Relaxed crystal structures

Li8Pb2Bi (R-3m), relaxed in r2SCAN:
{"group": "R-3m", "cell": {"a": 4.771, "c": 31.777}, "sites": [["Li", "6c", 0, 0, 0.0902], ["Li", "6c", 0, 0, 0.179], ["Li", "6c", 0, 0, 0.2679], ["Li", "6c", 0, 0, 0.3614], ["Pb", "6c", 0, 0, 0.4523], ["Bi", "3a", 0, 0, 0]]}

La4PbBi (I4mm), relaxed in r2SCAN:
{"group": "I4mm", "cell": {"a": 4.738, "c": 18.635}, "sites": [["La", "4b", 0, 0.5, 0], ["La", "2a", 0, 0, 0.3223], ["La", "2a", 0, 0, 0.6841], ["Bi", "2a", 0, 0, 0.1387], ["Pb", "2a", 0, 0, 0.8663]]}

Ti4PbBi (I4mm), relaxed in r2SCAN:
{"group": "I4mm", "cell": {"a": 4.079, "c": 14.758}, "sites": [["Ti", "4b", 0, 0.5, 0], ["Ti", "2a", 0, 0, 0.3407], ["Ti", "2a", 0, 0, 0.6558], ["Bi", "2a", 0, 0, 0.1442], ["Pb", "2a", 0, 0, 0.853]]}

Zr4PbBi (I4mm), relaxed in r2SCAN:
{"group": "I4mm", "cell": {"a": 4.167, "c": 16.383}, "sites": [["Zr", "4b", 0, 0.5, 0], ["Zr", "2a", 0, 0, 0.3234], ["Zr", "2a", 0, 0, 0.68], ["Bi", "2a", 0, 0, 0.1394], ["Pb", "2a", 0, 0, 0.8617]]}
